Relaxed structures from a DFT study of these cases:
- MoCl5 adsorbed on a full inhibitor layer of benzotriazole (bound by benzotriazole + OH* → C6H4N3* + H2O; 2.1 per nm²) on amorphous SiO2 with 4.1 OH per nm²
- the reaction O-H* + MoCl5 → O-MoCl4* + HCl at a full inhibitor layer of benzotriazole (bound by benzotriazole + OH* → C6H4N3* + H2O; 2.1 per nm²) on amorphous SiO2 with 4.1 OH per nm²
- the reaction [C6H4N3]* + MoCl5 → Cl* + [C6H4N3]MoCl4 at a full inhibitor layer of benzotriazole (bound by benzotriazole + OH* → C6H4N3* + H2O; 2.1 per nm²) on amorphous SiO2 with 4.1 OH per nm²
- MoCl5 adsorbed on a full inhibitor layer of benzotriazole (bound by benzotriazole + OH* → C6H4N3* + H2O; 2.1 per nm²), less one molecule per cell, on amorphous SiO2 with 4.1 OH per nm²
- the reaction O-H* + MoCl5 → O-MoCl4* + HCl at a full inhibitor layer of benzotriazole (bound by benzotriazole + OH* → C6H4N3* + H2O; 2.1 per nm²), less one molecule per cell, on amorphous SiO2 with 4.1 OH per nm²
- the reaction [C6H4N3]* + MoCl5 → Cl* + [C6H4N3]MoCl4 at a full inhibitor layer of benzotriazole (bound by benzotriazole + OH* → C6H4N3* + H2O; 2.1 per nm²), less one molecule per cell, on amorphous SiO2 with 4.1 OH per nm²

They can include metastable forms and reference structures, such as a clean host or a free molecule. Learned potentials proposed many of the starting structures, and made any amorphous part.

A slab (C12ClH17N6O57Si29), relaxed in r2SCAN+rVV10 with the first 34 atoms held:
122
Lattice="12.0481 0 0 -0.1842 12.0409 0 0 0 27.5" pbc="T T F"
H 6.495 8.504 6
H 1.397 2.37 6.221
H 5.891 4.253 6.189
H 11.44 11.547 6.235
O 0.269 11.591 6.618
O 0.771 2.226 6.933
O 8.161 3.645 7.092
H 10.633 4.226 7.212
Si 6.606 3.958 7.436
Si 6.571 8.685 7.449
Si 0.771 0.764 7.654
O 7.192 10.182 7.743
H 2.94 4.14 7.884
Si 9.444 3.98 8.027
O 5.941 2.668 8.148
O 7.549 7.546 8.092
O 5.076 8.57 8.086
O 2.237 0.405 8.21
O 6.488 5.182 8.481
O 9.145 0.083 8.704
O 11.695 0.874 8.784
O 9.067 5.368 8.81
O 3.884 10.753 8.875
O 9.703 2.679 8.951
Si 7.654 6.183 8.968
Si 7.948 10.878 9
Si 3.326 0.06 9.347
Si 10.2 1.178 9.301
Si 4.285 9.267 9.312
O 8.806 9.659 9.647
O 2.968 8.441 9.835
O 6.863 11.426 10.101
O 5.329 9.28 10.562
O 2.308 11.819 10.685
Si 3.014 4.302 9.332
O 3.015 5.898 9.473
O 4.468 1.163 9.653
Si 5.36 2.512 9.667
O 4.383 3.747 9.986
O 1.799 3.615 10.155
O 7.316 6.459 10.52
Si 2.852 7.027 10.585
O 6.513 2.59 10.818
O 10.356 1.122 10.898
Si 9.197 9.477 11.212
O 1.412 6.795 11.306
O 11.727 3.322 11.549
O 10.676 10.027 11.477
O 4.133 7.041 11.593
O 9.007 3.203 11.728
Si 1.3 3.33 11.675
O 9.019 7.967 11.741
Si 7.105 11.496 11.706
Si 10.433 2.418 11.878
Si 4.976 8.405 11.925
Si 7.601 2.424 12.013
Si 7.673 7.081 11.958
Si 2.014 0.304 12.138
O 7.991 0.853 12.06
O 8.16 10.344 12.101
O 1.966 1.936 12.193
O 0.324 11.835 12.368
O 6.416 7.957 12.517
O 1.723 4.583 12.653
O 5.863 11.334 12.722
Si 1.204 6.124 12.776
Si 11.411 10.625 12.785
O 3.996 9.268 12.871
O 8.017 5.934 13.032
O 0.224 9.376 13.339
O 2.769 11.639 13.255
O 10.66 1.882 13.365
O 11.743 6.089 13.414
O 7.109 2.737 13.521
O 1.936 7.218 13.742
O 10.303 11.269 13.816
Si 3.39 10.31 13.962
H 7.911 10.14 14.227
Si 10.3 0.74 14.414
Si 1.155 8.523 14.359
Si 5.992 11.273 14.378
Si 8.493 5.738 14.557
O 9.005 4.234 14.788
O 7.183 10.291 14.839
Si 7.407 1.9 14.912
Si 11.305 6.563 14.913
O 9.715 6.756 14.946
O 2.281 9.544 14.878
O 4.587 10.724 14.942
O 6.313 0.718 14.959
O 8.851 1.101 14.999
N 0.632 1.647 15.308
O 0.076 7.871 15.395
H 9.678 4.158 15.538
N 11.626 0.862 15.588
H 3.336 2.402 15.686
Cl 6.934 6.192 15.786
C 1.589 1.182 16.127
N 11.746 5.319 16.115
O 7.107 2.76 16.238
H 7.369 3.683 16.235
C 2.929 1.588 16.273
N 11.639 11.953 16.51
N 10.897 4.388 16.575
N 0.899 5.328 16.683
C 1.053 0.099 16.882
C 3.688 0.891 17.177
H 4.732 1.153 17.305
C 11.593 3.74 17.52
C 0.836 4.333 17.586
C 1.663 11.449 17.816
C 2.967 11.86 17.941
H 10.251 2.213 18.294
C 11.228 2.673 18.357
H 1.263 10.621 18.386
C 1.798 3.874 18.503
H 2.784 4.318 18.549
H 3.623 11.343 18.631
C 0.135 2.244 19.244
C 1.424 2.836 19.318
H 11.958 1.417 19.905
H 2.133 2.439 20.035

A slab (C12Cl5H18MoN6O58Si29, net moment 1 μB), relaxed in r2SCAN+rVV10 with the first 34 atoms held:
129
Lattice="12.0481 0 0 -0.1842 12.0409 0 0 0 30" pbc="T T F"
H 6.495 8.504 6
H 1.397 2.37 6.221
H 5.891 4.253 6.189
H 11.44 11.547 6.235
O 0.269 11.591 6.618
O 0.771 2.226 6.933
O 8.161 3.645 7.092
H 10.633 4.226 7.212
Si 6.606 3.958 7.436
Si 6.571 8.685 7.449
Si 0.771 0.764 7.654
O 7.192 10.182 7.744
H 2.94 4.14 7.884
Si 9.444 3.98 8.027
O 5.941 2.668 8.148
O 7.549 7.546 8.092
O 5.076 8.57 8.086
O 2.237 0.405 8.21
O 6.488 5.182 8.481
O 9.145 0.083 8.704
O 11.695 0.874 8.784
O 9.067 5.368 8.81
O 3.884 10.753 8.875
O 9.703 2.679 8.951
Si 7.654 6.183 8.968
Si 7.948 10.878 9.001
Si 3.326 0.06 9.346
Si 10.2 1.178 9.301
Si 4.285 9.267 9.312
O 8.806 9.659 9.647
O 2.968 8.441 9.835
O 6.863 11.426 10.101
O 5.329 9.28 10.562
O 2.308 11.819 10.685
Si 3.011 4.305 9.327
O 3.008 5.899 9.465
O 4.465 1.167 9.656
Si 5.353 2.517 9.661
O 4.379 3.753 9.984
O 1.8 3.602 10.142
O 7.316 6.45 10.523
Si 2.847 7.025 10.581
O 6.509 2.615 10.802
O 10.328 1.115 10.902
Si 9.207 9.489 11.216
O 1.404 6.793 11.289
O 11.705 3.327 11.495
O 10.679 10.04 11.51
O 4.136 7.032 11.582
Si 1.277 3.331 11.652
O 9.023 7.971 11.721
Si 7.099 11.474 11.716
O 8.994 3.196 11.756
Si 10.427 2.419 11.867
Si 4.974 8.397 11.92
Si 7.572 2.437 12.009
Si 7.687 7.087 11.95
Si 2.003 0.297 12.134
O 7.92 0.863 12.088
O 8.184 10.362 12.092
O 1.917 1.931 12.2
O 0.334 11.796 12.38
O 6.414 7.941 12.522
O 1.684 4.579 12.638
O 5.87 11.241 12.74
Si 1.168 6.129 12.759
Si 11.409 10.609 12.836
O 3.985 9.247 12.871
O 8.057 5.946 13.033
O 2.775 11.643 13.244
O 10.723 1.895 13.349
O 11.709 6.122 13.378
O 0.164 9.329 13.396
O 7.053 2.794 13.509
O 1.931 7.204 13.726
Si 3.356 10.294 13.944
O 10.368 11.309 13.895
Si 10.292 0.779 14.412
Si 1.128 8.479 14.387
Si 5.971 11.223 14.397
Si 8.565 5.811 14.55
Si 7.36 1.884 14.838
O 9.013 4.29 14.835
O 6.282 0.705 14.878
O 8.81 1.16 14.887
O 9.742 6.832 14.948
O 2.247 9.538 14.859
O 4.54 10.714 14.941
Si 11.334 6.467 14.952
O 7.186 10.349 14.968
H 7.12 9.397 15.146
N 7.137 6.198 15.548
O 0.126 7.775 15.457
N 11.434 1.091 15.729
H 9.266 4.076 15.749
H 11.531 4.318 15.767
N 6.242 5.222 15.759
N 6.711 7.425 15.827
O 11.714 5.258 15.942
H 6.753 3.724 16.028
N 0.183 0.158 16.241
N 11.563 2.327 16.233
O 7.117 2.775 16.194
C 5.148 5.854 16.217
C 5.454 7.24 16.287
H 3.652 4.302 16.524
C 3.889 5.356 16.59
C 4.524 8.162 16.799
H 4.76 9.213 16.879
C 2.982 6.279 17.047
C 0.899 0.825 17.164
C 0.473 2.184 17.169
C 3.304 7.657 17.169
H 1.985 5.956 17.319
H 2.547 8.328 17.555
C 1.921 0.38 18.021
Cl 5.868 0.764 18.026
Cl 9.124 0.826 18.007
C 1.047 3.125 18.041
H 2.063 11.389 18.012
Cl 8.97 4.073 18.075
H 0.702 4.151 18.058
Mo 7.435 2.35 18.418
Cl 5.785 3.922 18.849
C 2.478 1.316 18.856
C 2.045 2.67 18.867
H 3.268 1.026 19.536
H 2.524 3.356 19.554
Cl 7.756 2.097 20.626

A slab (C12Cl5H18MoN6O58Si29, net moment 1 μB), relaxed in r2SCAN+rVV10 with the first 34 atoms held:
129
Lattice="12.0481 0 0 -0.1842 12.0409 0 0 0 30" pbc="T T F"
H 6.495 8.504 6
H 1.397 2.37 6.221
H 5.891 4.253 6.189
H 11.44 11.547 6.235
O 0.269 11.591 6.618
O 0.771 2.226 6.933
O 8.161 3.645 7.092
H 10.633 4.226 7.212
Si 6.606 3.958 7.436
Si 6.571 8.685 7.449
Si 0.771 0.764 7.654
O 7.192 10.182 7.744
H 2.94 4.14 7.884
Si 9.444 3.98 8.027
O 5.941 2.668 8.148
O 7.549 7.546 8.092
O 5.076 8.57 8.086
O 2.237 0.405 8.21
O 6.488 5.182 8.481
O 9.145 0.083 8.704
O 11.695 0.874 8.784
O 9.067 5.368 8.81
O 3.884 10.753 8.875
O 9.703 2.679 8.951
Si 7.654 6.183 8.968
Si 7.948 10.878 9.001
Si 3.326 0.06 9.346
Si 10.2 1.178 9.301
Si 4.285 9.267 9.312
O 8.806 9.659 9.647
O 2.968 8.441 9.835
O 6.863 11.426 10.101
O 5.329 9.28 10.562
O 2.308 11.819 10.685
Si 3.008 4.302 9.33
O 2.993 5.895 9.475
O 4.469 1.167 9.659
Si 5.356 2.518 9.667
O 4.382 3.755 9.984
O 1.802 3.589 10.146
O 7.305 6.462 10.518
Si 2.844 7.027 10.589
O 6.507 2.623 10.829
O 10.319 1.097 10.901
Si 9.227 9.49 11.209
O 1.407 6.797 11.312
O 11.715 3.295 11.515
O 10.706 10.021 11.497
O 4.14 7.031 11.579
Si 1.29 3.321 11.662
O 9.028 7.973 11.705
Si 7.102 11.453 11.716
O 9.009 3.181 11.809
Si 10.443 2.38 11.88
Si 7.675 7.118 11.938
Si 4.965 8.405 11.92
Si 7.572 2.414 12.031
Si 2.014 0.289 12.141
O 7.913 0.846 12.086
O 8.212 10.367 12.089
O 1.932 1.923 12.21
O 0.344 11.787 12.381
O 6.412 7.974 12.517
O 1.691 4.573 12.639
O 5.88 11.202 12.74
Si 1.177 6.122 12.78
Si 11.438 10.58 12.829
O 3.962 9.246 12.861
O 8.029 5.989 13.028
O 2.786 11.64 13.252
O 10.7 1.862 13.369
O 11.722 6.113 13.409
O 0.202 9.3 13.375
O 7.139 2.769 13.563
O 1.953 7.184 13.748
H 9.081 3.807 13.913
O 10.391 11.26 13.889
Si 3.356 10.286 13.953
Si 10.321 0.72 14.436
Si 1.147 8.464 14.399
Si 5.983 11.182 14.4
Si 8.597 5.835 14.524
O 9.158 4.336 14.716
O 6.289 0.669 14.865
O 8.833 1.067 14.913
Si 7.396 1.816 14.892
O 2.255 9.531 14.874
O 4.552 10.681 14.944
Si 11.337 6.47 14.984
O 9.749 6.866 14.952
O 7.198 10.304 14.96
H 7.129 9.357 15.161
O 0.142 7.776 15.47
N 7.198 6.133 15.58
N 11.493 1.024 15.715
N 6.327 5.142 15.81
N 6.739 7.358 15.829
H 11.332 4.377 15.885
O 11.699 5.272 15.988
N 0.316 0.109 16.144
H 6.857 3.664 16.086
O 7.2 2.707 16.239
N 11.589 2.244 16.259
C 5.218 5.757 16.255
C 5.488 7.153 16.291
H 3.758 4.176 16.593
C 3.967 5.237 16.63
C 4.531 8.064 16.769
H 4.74 9.123 16.827
C 1.044 0.777 17.057
C 0.55 2.111 17.138
C 3.034 6.149 17.053
C 3.32 7.538 17.14
H 2.044 5.808 17.327
H 2.543 8.199 17.506
C 2.126 0.354 17.85
H 2.323 11.384 17.783
Cl 6.094 0.584 18.042
C 1.108 3.045 18.03
Cl 9.309 0.803 18.087
H 0.707 4.047 18.108
Cl 8.955 4.053 18.158
Mo 7.566 2.272 18.491
C 2.664 1.283 18.705
C 2.159 2.609 18.797
Cl 5.77 3.695 18.896
H 3.498 1.009 19.338
H 2.627 3.287 19.5
Cl 7.843 1.983 20.696

A slab (C12Cl5H18MoN6O58Si29, net moment 1 μB), relaxed in r2SCAN+rVV10 with the first 34 atoms held:
129
Lattice="12.0481 0 0 -0.1842 12.0409 0 0 0 30" pbc="T T F"
H 6.495 8.504 6
H 1.397 2.37 6.221
H 5.891 4.253 6.189
H 11.44 11.547 6.235
O 0.269 11.591 6.618
O 0.771 2.226 6.933
O 8.161 3.645 7.092
H 10.633 4.226 7.212
Si 6.606 3.958 7.436
Si 6.571 8.685 7.449
Si 0.771 0.764 7.654
O 7.192 10.182 7.744
H 2.94 4.14 7.884
Si 9.444 3.98 8.027
O 5.941 2.668 8.148
O 7.549 7.546 8.092
O 5.076 8.57 8.086
O 2.237 0.405 8.21
O 6.488 5.182 8.481
O 9.145 0.083 8.704
O 11.695 0.874 8.784
O 9.067 5.368 8.81
O 3.884 10.753 8.875
O 9.703 2.679 8.951
Si 7.654 6.183 8.968
Si 7.948 10.878 9.001
Si 3.326 0.06 9.346
Si 10.2 1.178 9.301
Si 4.285 9.267 9.312
O 8.806 9.659 9.647
O 2.968 8.441 9.835
O 6.863 11.426 10.101
O 5.329 9.28 10.562
O 2.308 11.819 10.685
Si 3.006 4.301 9.328
O 2.99 5.895 9.461
O 4.466 1.17 9.659
Si 5.354 2.522 9.665
O 4.379 3.758 9.981
O 1.805 3.586 10.149
O 7.313 6.44 10.527
Si 2.843 7.023 10.578
O 6.505 2.638 10.818
O 10.319 1.096 10.903
Si 9.211 9.491 11.215
O 1.4 6.792 11.289
O 11.717 3.288 11.512
O 10.696 10.009 11.513
O 4.137 7.024 11.57
O 9.012 3.194 11.743
Si 1.288 3.312 11.662
O 9.006 7.976 11.719
Si 7.098 11.477 11.712
Si 10.43 2.393 11.875
Si 7.662 7.101 11.948
Si 4.959 8.399 11.915
Si 7.583 2.458 12.014
Si 2.012 0.281 12.143
O 7.889 0.876 12.1
O 8.211 10.394 12.086
O 1.934 1.916 12.215
O 0.336 11.787 12.378
O 6.404 7.974 12.512
O 1.673 4.571 12.64
O 5.856 11.221 12.709
Si 1.154 6.12 12.752
Si 11.426 10.586 12.835
O 3.949 9.233 12.854
O 7.996 5.997 13.085
O 2.765 11.617 13.266
O 10.69 1.873 13.369
O 11.686 6.121 13.356
O 0.197 9.319 13.403
O 7.145 2.837 13.541
O 1.926 7.173 13.73
O 10.389 11.277 13.903
Si 3.356 10.264 13.959
Si 10.274 0.738 14.42
Si 1.139 8.45 14.402
Si 5.961 11.231 14.365
Si 8.355 6.158 14.646
O 6.175 0.745 14.79
Si 7.342 1.828 14.817
O 8.774 1.081 14.872
Si 11.272 6.484 14.914
O 9.714 6.967 14.888
O 2.265 9.497 14.887
O 7.258 10.468 14.886
O 4.567 10.659 14.933
O 8.531 4.732 15.395
N 5.871 6.172 15.382
N 6.961 6.941 15.415
H 7.236 9.619 15.383
O 0.117 7.745 15.451
H 7.713 4.226 15.56
H 11.43 4.298 15.688
N 11.354 1.073 15.781
O 11.521 5.245 15.905
N 11.647 2.337 16.137
H 3.195 5.604 16.146
C 4.985 6.837 16.144
N 6.871 8.06 16.14
O 7.133 2.697 16.191
N 11.872 0.114 16.542
C 3.665 6.509 16.506
C 5.613 8.019 16.626
H 9.155 4.285 16.919
C 0.375 2.182 17.225
C 3.027 7.385 17.346
C 0.514 0.789 17.478
C 4.937 8.911 17.477
H 2.009 7.179 17.656
Cl 8.015 0.358 17.841
C 3.655 8.569 17.823
H 5.41 9.819 17.831
Cl 4.892 1.27 17.921
H 0.89 4.199 17.854
Mo 6.846 2.359 18.038
C 0.997 3.139 18.049
Cl 9.234 3.723 18.119
Cl 5.787 4.406 18.25
H 3.093 9.222 18.478
C 1.268 0.317 18.567
H 1.179 11.298 18.76
C 1.729 2.657 19.104
C 1.859 1.265 19.363
H 2.232 3.353 19.764
H 2.451 0.954 20.215
Cl 7.283 2.353 20.27

A slab (C12Cl4H17MoN6O58Si29, net moment 1 μB), relaxed in r2SCAN+rVV10 with the first 34 atoms held:
127
Lattice="12.0481 0 0 -0.1842 12.0409 0 0 0 30" pbc="T T F"
H 6.495 8.504 6
H 1.397 2.37 6.221
H 5.891 4.253 6.189
H 11.44 11.547 6.235
O 0.269 11.591 6.618
O 0.771 2.226 6.933
O 8.161 3.645 7.092
H 10.633 4.226 7.212
Si 6.606 3.958 7.436
Si 6.571 8.685 7.449
Si 0.771 0.764 7.654
O 7.192 10.182 7.744
H 2.94 4.14 7.884
Si 9.444 3.98 8.027
O 5.941 2.668 8.148
O 7.549 7.546 8.092
O 5.076 8.57 8.086
O 2.237 0.405 8.21
O 6.488 5.182 8.481
O 9.145 0.083 8.704
O 11.695 0.874 8.784
O 9.067 5.368 8.81
O 3.884 10.753 8.875
O 9.703 2.679 8.951
Si 7.654 6.183 8.968
Si 7.948 10.878 9.001
Si 3.326 0.06 9.346
Si 10.2 1.178 9.301
Si 4.285 9.267 9.312
O 8.806 9.659 9.647
O 2.968 8.441 9.835
O 6.863 11.426 10.101
O 5.329 9.28 10.562
O 2.308 11.819 10.685
Si 3.011 4.305 9.332
O 3.007 5.899 9.47
O 4.468 1.166 9.659
Si 5.357 2.517 9.662
O 4.382 3.751 9.985
O 1.805 3.608 10.164
O 7.299 6.45 10.518
Si 2.847 7.027 10.586
O 6.523 2.619 10.798
O 10.337 1.098 10.903
Si 9.217 9.476 11.208
O 1.407 6.796 11.301
O 11.727 3.286 11.544
O 10.708 9.994 11.469
O 4.136 7.036 11.585
O 9.03 3.187 11.743
Si 1.297 3.328 11.679
O 9.016 7.96 11.707
Si 7.114 11.471 11.714
Si 10.445 2.382 11.892
Si 7.67 7.091 11.942
Si 4.972 8.402 11.92
Si 7.603 2.442 11.989
Si 2.009 0.295 12.138
O 7.934 0.863 12.08
O 8.202 10.361 12.085
O 1.954 1.931 12.22
O 0.324 11.818 12.354
O 6.415 7.969 12.519
O 1.672 4.587 12.663
Si 1.156 6.139 12.772
Si 11.431 10.594 12.786
O 5.89 11.257 12.751
O 3.986 9.256 12.869
O 8.002 5.958 13.042
O 0.246 9.351 13.341
O 2.767 11.631 13.255
O 10.688 1.851 13.391
O 11.693 6.168 13.377
O 7.131 2.809 13.501
O 1.936 7.196 13.744
O 10.318 11.244 13.797
Si 3.368 10.29 13.954
Si 10.243 0.68 14.396
Si 1.152 8.494 14.379
Si 5.969 11.265 14.406
Si 8.42 6.051 14.596
Si 7.36 1.87 14.815
O 9.681 7.031 14.817
O 6.199 0.769 14.875
O 8.773 1.074 14.903
Si 11.245 6.583 14.916
O 2.287 9.517 14.888
O 4.558 10.708 14.948
O 7.232 10.483 14.997
O 8.83 4.643 15.234
H 7.214 9.559 15.315
N 5.904 5.946 15.413
N 6.989 6.719 15.426
O 0.102 7.842 15.43
H 8.164 4.076 15.684
N 11.347 0.774 15.773
N 0.128 11.947 15.872
H 10.891 4.646 15.954
O 11.515 5.382 15.957
O 7.212 2.838 16.12
H 3.183 5.45 16.108
C 5.008 6.637 16.143
N 6.888 7.869 16.1
C 3.676 6.337 16.485
C 5.629 7.837 16.588
N 11.321 1.77 16.66
Cl 4.285 2.854 16.826
C 1.004 0.359 16.931
H 2.472 11.009 17.151
C 3.031 7.232 17.301
C 0.354 1.527 17.426
C 4.948 8.747 17.415
C 1.979 11.89 17.543
H 2.003 7.044 17.587
Mo 6.249 2.73 17.81
C 3.665 8.413 17.771
H 5.421 9.66 17.754
Cl 7.237 0.746 18.154
Cl 7.291 4.642 18.357
H 3.103 9.072 18.421
C 0.853 2.212 18.547
C 2.622 0.523 18.647
H 0.366 3.103 18.921
C 1.975 1.689 19.143
H 3.511 0.175 19.16
Cl 5.35 2.631 19.929
H 2.392 2.174 20.016

A slab (C12H18N6O58Si29), relaxed in r2SCAN+rVV10 with the first 34 atoms held:
123
Lattice="12.0481 0 0 -0.1842 12.0409 0 0 0 27.5" pbc="T T F"
H 6.495 8.504 6
H 1.397 2.37 6.221
H 5.891 4.253 6.189
H 11.44 11.547 6.235
O 0.269 11.591 6.618
O 0.771 2.226 6.933
O 8.161 3.645 7.092
H 10.633 4.226 7.212
Si 6.606 3.958 7.436
Si 6.571 8.685 7.449
Si 0.771 0.764 7.654
O 7.192 10.182 7.743
H 2.94 4.14 7.884
Si 9.444 3.98 8.027
O 5.941 2.668 8.148
O 7.549 7.546 8.092
O 5.076 8.57 8.086
O 2.237 0.405 8.21
O 6.488 5.182 8.481
O 9.145 0.083 8.704
O 11.695 0.874 8.784
O 9.067 5.368 8.81
O 3.884 10.753 8.875
O 9.703 2.679 8.951
Si 7.654 6.183 8.968
Si 7.948 10.878 9
Si 3.326 0.06 9.347
Si 10.2 1.178 9.301
Si 4.285 9.267 9.312
O 8.806 9.659 9.647
O 2.968 8.441 9.835
O 6.863 11.426 10.101
O 5.329 9.28 10.562
O 2.308 11.819 10.685
Si 3.014 4.296 9.326
O 3.015 5.892 9.454
O 4.464 1.166 9.653
Si 5.357 2.512 9.666
O 4.382 3.749 9.985
O 1.803 3.591 10.144
O 7.306 6.448 10.523
Si 2.853 7.019 10.567
O 6.498 2.595 10.823
O 10.337 1.118 10.899
Si 9.201 9.484 11.22
O 1.405 6.782 11.264
O 11.711 3.323 11.516
O 10.674 10.02 11.543
O 4.135 7.027 11.575
O 8.982 3.212 11.711
Si 1.284 3.318 11.656
O 9.012 7.964 11.72
Si 7.105 11.484 11.714
Si 10.408 2.431 11.854
Si 7.665 7.096 11.947
Si 4.965 8.399 11.914
Si 7.578 2.434 12.023
Si 1.996 0.282 12.139
O 7.949 0.861 12.09
O 8.171 10.353 12.089
O 1.916 1.917 12.209
O 0.323 11.792 12.398
O 6.403 7.959 12.52
O 1.709 4.572 12.632
Si 1.185 6.12 12.732
O 5.864 11.273 12.726
O 3.97 9.246 12.857
Si 11.385 10.618 12.87
O 7.993 5.969 13.059
O 10.625 1.922 13.35
O 2.756 11.621 13.259
O 11.728 6.091 13.352
O 7.106 2.79 13.53
O 0.145 9.351 13.469
O 1.936 7.203 13.696
O 10.317 11.334 13.891
Si 3.368 10.281 13.951
Si 10.262 0.805 14.432
Si 1.137 8.463 14.398
Si 5.991 11.254 14.381
Si 8.536 5.885 14.563
O 6.302 0.718 14.897
Si 7.358 1.935 14.922
O 8.924 4.363 14.916
Si 11.333 6.435 14.913
O 9.763 6.874 14.892
O 2.284 9.491 14.88
O 7.22 10.389 14.937
O 4.571 10.699 14.923
O 8.831 1.193 15.031
H 7.183 9.423 15.058
O 0.165 7.699 15.459
N 11.602 1.093 15.59
H 11.772 4.248 15.6
H 9.578 4.264 15.621
N 7.201 6.396 15.635
N 0.121 2.311 15.703
N 6.849 7.667 15.816
O 11.521 5.152 15.877
N 0.306 0.071 15.998
C 1.333 2.053 16.225
O 7.047 2.771 16.247
H 6.891 3.738 16.219
H 2.356 3.977 16.311
N 6.462 5.495 16.285
C 1.443 0.647 16.419
C 2.422 2.908 16.481
C 5.8 7.6 16.661
C 2.625 0.065 16.909
C 3.582 2.31 16.91
C 5.552 6.23 16.95
H 5.226 9.661 17.04
H 2.516 11.036 17.049
C 3.679 0.912 17.134
H 4.477 2.901 17.057
C 5.027 8.619 17.246
H 4.632 0.515 17.463
C 4.511 5.843 17.813
H 4.325 4.804 18.048
C 4.011 8.22 18.077
C 3.752 6.851 18.352
H 3.387 8.967 18.551
H 2.936 6.602 19.018

A slab (C12Cl5H18MoN6O58Si29, net moment 1 μB), relaxed in r2SCAN+rVV10 with the first 34 atoms held:
129
Lattice="12.0481 0 0 -0.1842 12.0409 0 0 0 30" pbc="T T F"
H 6.495 8.504 6
H 1.397 2.37 6.221
H 5.891 4.253 6.189
H 11.44 11.547 6.236
O 0.269 11.591 6.618
O 0.771 2.226 6.933
O 8.161 3.645 7.092
H 10.633 4.226 7.212
Si 6.606 3.958 7.436
Si 6.571 8.685 7.449
Si 0.771 0.764 7.654
O 7.192 10.182 7.744
H 2.94 4.14 7.884
Si 9.444 3.98 8.027
O 5.941 2.668 8.148
O 7.549 7.546 8.092
O 5.076 8.57 8.086
O 2.237 0.405 8.21
O 6.488 5.182 8.481
O 9.145 0.083 8.704
O 11.695 0.874 8.784
O 9.067 5.368 8.81
O 3.884 10.753 8.875
O 9.703 2.679 8.951
Si 7.654 6.183 8.968
Si 7.948 10.878 9.001
Si 3.326 0.06 9.346
Si 10.2 1.178 9.301
Si 4.285 9.267 9.312
O 8.806 9.659 9.647
O 2.968 8.441 9.835
O 6.863 11.426 10.101
O 5.329 9.28 10.562
O 2.308 11.819 10.685
Si 3.014 4.297 9.331
O 3.012 5.893 9.469
O 4.469 1.164 9.66
Si 5.367 2.513 9.671
O 4.382 3.744 9.989
O 1.8 3.605 10.158
O 7.282 6.462 10.511
Si 2.856 7.023 10.579
O 6.521 2.615 10.82
O 10.335 1.099 10.903
Si 9.206 9.467 11.211
O 1.418 6.792 11.3
O 11.712 3.289 11.542
O 10.697 9.978 11.49
O 4.139 7.035 11.585
Si 1.28 3.319 11.667
O 9.002 7.949 11.716
Si 7.108 11.463 11.714
O 9.019 3.161 11.81
Si 10.441 2.363 11.921
Si 7.642 7.099 11.939
Si 4.96 8.412 11.919
Si 7.581 2.419 12.041
Si 1.998 0.29 12.132
O 7.929 0.846 12.079
O 8.199 10.355 12.088
O 1.94 1.926 12.219
O 0.324 11.791 12.34
O 6.402 7.987 12.517
O 1.685 4.571 12.658
O 5.875 11.226 12.733
Si 1.179 6.127 12.763
Si 11.428 10.58 12.798
O 3.953 9.255 12.857
O 7.921 5.942 13.027
O 0.25 9.33 13.344
O 2.748 11.637 13.265
O 10.766 1.815 13.396
O 11.718 6.151 13.363
O 7.068 2.754 13.542
O 1.956 7.172 13.754
O 10.383 11.237 13.867
Si 3.355 10.291 13.951
Si 1.159 8.472 14.375
Si 5.996 11.195 14.389
Si 10.313 0.695 14.464
Si 8.517 5.861 14.511
O 9.006 4.371 14.849
O 9.678 6.956 14.773
O 6.314 0.657 14.909
O 8.812 1.06 14.871
H 4.061 1.67 14.91
Si 7.389 1.864 14.902
H 2.325 3.455 14.896
Si 11.25 6.556 14.894
O 2.276 9.512 14.892
O 7.172 10.261 14.943
O 4.548 10.709 14.935
H 7.051 9.299 15.044
H 9.807 4.339 15.407
O 0.108 7.808 15.426
N 7.187 6.278 15.629
N 6.608 7.477 15.696
C 3.623 2.012 15.838
C 2.662 2.998 15.818
O 11.307 5.293 15.884
Cl 11.513 0.895 16.097
O 7.174 2.663 16.262
H 7.093 3.641 16.299
H 0.045 4.992 16.431
N 6.678 5.349 16.437
C 5.639 7.32 16.622
H 4.638 9.246 16.77
H 4.841 0.667 16.983
C 4.074 1.427 17.043
C 2.148 3.385 17.057
C 5.687 5.979 17.089
C 4.69 8.227 17.127
N 1.177 4.291 17.371
C 4.809 5.508 18.079
C 3.828 7.744 18.082
C 3.581 1.805 18.275
C 2.607 2.803 18.266
H 4.872 4.489 18.44
H 3.074 8.404 18.495
C 3.89 6.407 18.559
N 1.109 4.321 18.669
H 3.93 1.355 19.195
N 1.953 3.473 19.251
H 3.194 6.101 19.331
Cl 11.984 1.51 19.628
Cl 10.454 4.671 20.153
Mo 0.28 3.577 20.548
Cl 1.587 5.079 21.679
Cl 11.834 2.642 22.557
